Relaxed surfaces of InBrF2 (P42/mnm)

Miller indices refer to the conventional cell with roughly a = 5.1 Å, c = 11.2 Å. A slab's termination, or an adsorbate's site, needn't be the most stable one. Unless it was free, the lattice is the bulk crystal's, which may come from another functional.

A (001) slab (4 Br, 8 F and 4 In atoms), relaxed in r2SCAN:
16
Lattice="5.1943 0 0 0 5.1943 0 0 0 25.4741" pbc="T T F"
Br 2.589 2.589 6.703
In 2.593 2.593 9.126
F 4.084 1.104 9.421
F 1.104 4.084 9.421
F 1.474 1.474 10.461
F 3.713 3.713 10.456
In 5.19 5.19 10.788
Br 3.925 1.27 12.737
Br 1.27 3.925 12.737
In 0.004 0.004 14.686
F 1.481 1.481 15.018
F 3.721 3.721 15.014
F 4.091 1.11 16.053
F 1.11 4.091 16.053
In 2.602 2.602 16.348
Br 2.606 2.606 18.771

A (001) slab (8 Br, 16 F and 8 In atoms), relaxed in r2SCAN with the first 18 atoms held:
32
Lattice="5.1943 0 0 0 5.1943 0 0 0 36.6082" pbc="T T F"
Br 3.923 1.271 12.737
Br 1.271 3.923 12.737
In 0 0 14.677
F 1.481 1.481 14.978
F 3.713 3.713 14.978
F 4.078 1.116 16.063
F 1.116 4.078 16.063
In 2.597 2.597 16.364
Br 1.326 1.326 18.304
Br 3.868 3.868 18.304
In 2.597 2.597 20.244
F 4.078 1.116 20.545
F 1.116 4.078 20.545
F 1.481 1.481 21.63
F 3.713 3.713 21.63
In 0 0 21.931
Br 3.923 1.271 23.871
Br 1.271 3.923 23.871
Br 2.589 2.589 6.703
In 2.593 2.593 9.126
F 4.084 1.104 9.421
F 1.104 4.084 9.421
F 1.474 1.474 10.461
F 3.713 3.713 10.456
In 5.19 5.19 10.788
In 0.004 0.004 25.82
F 3.721 3.721 26.148
F 1.481 1.481 26.152
F 4.091 1.11 27.187
F 1.11 4.091 27.187
In 2.602 2.602 27.482
Br 2.606 2.606 29.905
